Relaxed crystal structures

CsRh3PbS2 (R-3m), relaxed in r2SCAN:
{"group": "R-3m", "cell": {"a": 5.55, "c": 20.946}, "sites": [["Rh", "9d", 0.5, 0, 0.5], ["Cs", "3a", 0, 0, 0], ["Pb", "3b", 0, 0, 0.5], ["S", "6c", 0, 0, 0.2464]]}

CsRh3Pb3 (R-3m), relaxed in r2SCAN:
{"group": "R-3m", "cell": {"a": 5.579, "c": 23.497}, "sites": [["Rh", "9d", 0.5, 0, 0.5], ["Cs", "3a", 0, 0, 0], ["Pb", "3b", 0, 0, 0.5], ["Pb", "6c", 0, 0, 0.2577]]}

CsRh3PbTe2 (R-3m), relaxed in r2SCAN:
{"group": "R-3m", "cell": {"a": 5.564, "c": 24.788}, "sites": [["Rh", "9d", 0.5, 0, 0.5], ["Cs", "3a", 0, 0, 0], ["Pb", "3b", 0, 0, 0.5], ["Te", "6c", 0, 0, 0.2501]]}

Rh3TlPbTe2 (R-3m), relaxed in r2SCAN:
{"group": "R-3m", "cell": {"a": 5.836, "c": 15.469}, "sites": [["Rh", "9d", 0.5, 0, 0.5], ["Tl", "3a", 0, 0, 0], ["Pb", "3b", 0, 0, 0.5], ["Te", "6c", 0, 0, 0.291]]}

KRh3PbS2 (R-3m), relaxed in r2SCAN:
{"group": "R-3m", "cell": {"a": 5.543, "c": 17.973}, "sites": [["Rh", "9d", 0.5, 0, 0.5], ["K", "3a", 0, 0, 0], ["Pb", "3b", 0, 0, 0.5], ["S", "6c", 0, 0, 0.26]]}

BaRh3Pb3 (R-3m), relaxed in r2SCAN:
{"group": "R-3m", "cell": {"a": 5.71, "c": 17.982}, "sites": [["Rh", "9d", 0.5, 0, 0.5], ["Ba", "3a", 0, 0, 0], ["Pb", "3b", 0, 0, 0.5], ["Pb", "6c", 0, 0, 0.2863]]}

BaRh3PbBi2 (R-3m), relaxed in r2SCAN:
{"group": "R-3m", "cell": {"a": 5.743, "c": 18.255}, "sites": [["Rh", "9d", 0.5, 0, 0.5], ["Ba", "3a", 0, 0, 0], ["Pb", "3b", 0, 0, 0.5], ["Bi", "6c", 0, 0, 0.2833]]}

BaRh3PbP2 (R-3m), relaxed in r2SCAN:
{"group": "R-3m", "cell": {"a": 5.588, "c": 17.633}, "sites": [["Rh", "9d", 0.5, 0, 0.5], ["Ba", "3a", 0, 0, 0], ["Pb", "3b", 0, 0, 0.5], ["P", "6c", 0, 0, 0.2621]]}

Sr2Rh3Pb2 (R-3m), relaxed in r2SCAN:
{"group": "R-3m", "cell": {"a": 5.768, "c": 16.531}, "sites": [["Rh", "9d", 0.5, 0, 0.5], ["Pb", "3a", 0, 0, 0], ["Pb", "3b", 0, 0, 0.5], ["Sr", "6c", 0, 0, 0.3041]]}

CsRh3PbSe2 (R-3m), relaxed in r2SCAN:
{"group": "R-3m", "cell": {"a": 5.557, "c": 21.774}, "sites": [["Rh", "9d", 0.5, 0, 0.5], ["Cs", "3a", 0, 0, 0], ["Pb", "3b", 0, 0, 0.5], ["Se", "6c", 0, 0, 0.2512]]}
